Relaxed crystal structures

Sr4Ru3O12 (Pmn21), relaxed in r2SCAN:
{"group": "Pmn2_1", "cell": {"a": 5.489, "b": 18.2, "c": 9.719}, "sites": [["Sr", "2a", 0, 0.0024, 0], ["Sr", "2a", 0, 0.1144, 0.3082], ["Sr", "2a", 0, 0.2597, 0.6613], ["Sr", "2a", 0, 0.3808, 0.9871], ["Sr", "2a", 0, 0.4969, 0.3335], ["Sr", "2a", 0, 0.6068, 0.0103], ["Sr", "2a", 0, 0.7534, 0.6617], ["Sr", "2a", 0, 0.8852, 0.3491], ["Ru", "2a", 0, 0.0618, 0.664], ["Ru", "2a", 0, 0.1877, 0.9923], ["Ru", "2a", 0, 0.3096, 0.3275], ["Ru", "2a", 0, 0.5591, 0.662], ["Ru", "2a", 0, 0.6842, 0.3228], ["Ru", "2a", 0, 0.8127, 0.9986], ["O", "2a", 0, 0.0189, 0.4902], ["O", "2a", 0, 0.1139, 0.8483], ["O", "2a", 0, 0.2615, 0.1373], ["O", "2a", 0, 0.3618, 0.4897], ["O", "2a", 0, 0.5072, 0.8217], ["O", "2a", 0, 0.6387, 0.5107], ["O", "2a", 0, 0.7281, 0.137], ["O", "2a", 0, 0.8859, 0.8703], ["O", "4b", 0.2402, 0.6218, 0.2681], ["O", "4b", 0.2426, 0.1359, 0.0801], ["O", "4b", 0.2457, 0.2387, 0.3888], ["O", "4b", 0.2473, 0.5104, 0.5744], ["O", "4b", 0.2485, 0.7553, 0.3895], ["O", "4b", 0.2476, 0.9926, 0.2281], ["O", "4b", 0.2489, 0.374, 0.2572], ["O", "4b", 0.2491, 0.8588, 0.1094]]}

Y3U2Ru4 (C2/m), relaxed in r2SCAN:
{"group": "C2/m", "cell": {"a": 10.994, "b": 4.156, "c": 8.891, "beta": 101.35}, "sites": [["Y", "2a", 0, 0, 0], ["Y", "4i", 0.3763, 0, 0.6162], ["U", "4i", 0.3242, 0, 0.2229], ["Ru", "4i", 0.0905, 0, 0.6362], ["Ru", "4i", 0.2762, 0, 0.9039]]}

Y3U2Ru4 (I4/mmm), relaxed in r2SCAN:
{"group": "I4/mmm", "cell": {"a": 3.382, "c": 31.039}, "sites": [["Y", "2a", 0, 0, 0], ["Y", "4e", 0, 0, 0.1081], ["U", "4e", 0, 0, 0.2212], ["Ru", "4e", 0, 0, 0.4438], ["Ru", "4e", 0, 0, 0.3231]]}

Gd5Ru2O12 (C2/m), relaxed in r2SCAN:
{"group": "C2/m", "cell": {"a": 12.471, "b": 5.846, "c": 7.429, "beta": 107.47}, "sites": [["Gd", "2a", 0, 0, 0], ["Gd", "4i", 0.304, 0, 0.1412], ["Gd", "4i", 0.3097, 0, 0.6697], ["Ru", "4h", 0, 0.2356, 0.5], ["O", "4i", 0.0003, 0, 0.69], ["O", "4i", 0.4996, 0, 0.3228], ["O", "8j", 0.1539, 0.2507, 0.0756], ["O", "8j", 0.162, 0.2564, 0.5811]]}

Ru2TcGa (Fm-3m), relaxed in r2SCAN:
{"group": "Fm-3m", "cell": {"a": 6.08}, "sites": [["Ru", "8c", 0.25, 0.25, 0.25], ["Tc", "4a", 0, 0, 0], ["Ga", "4b", 0.5, 0.5, 0.5]]}
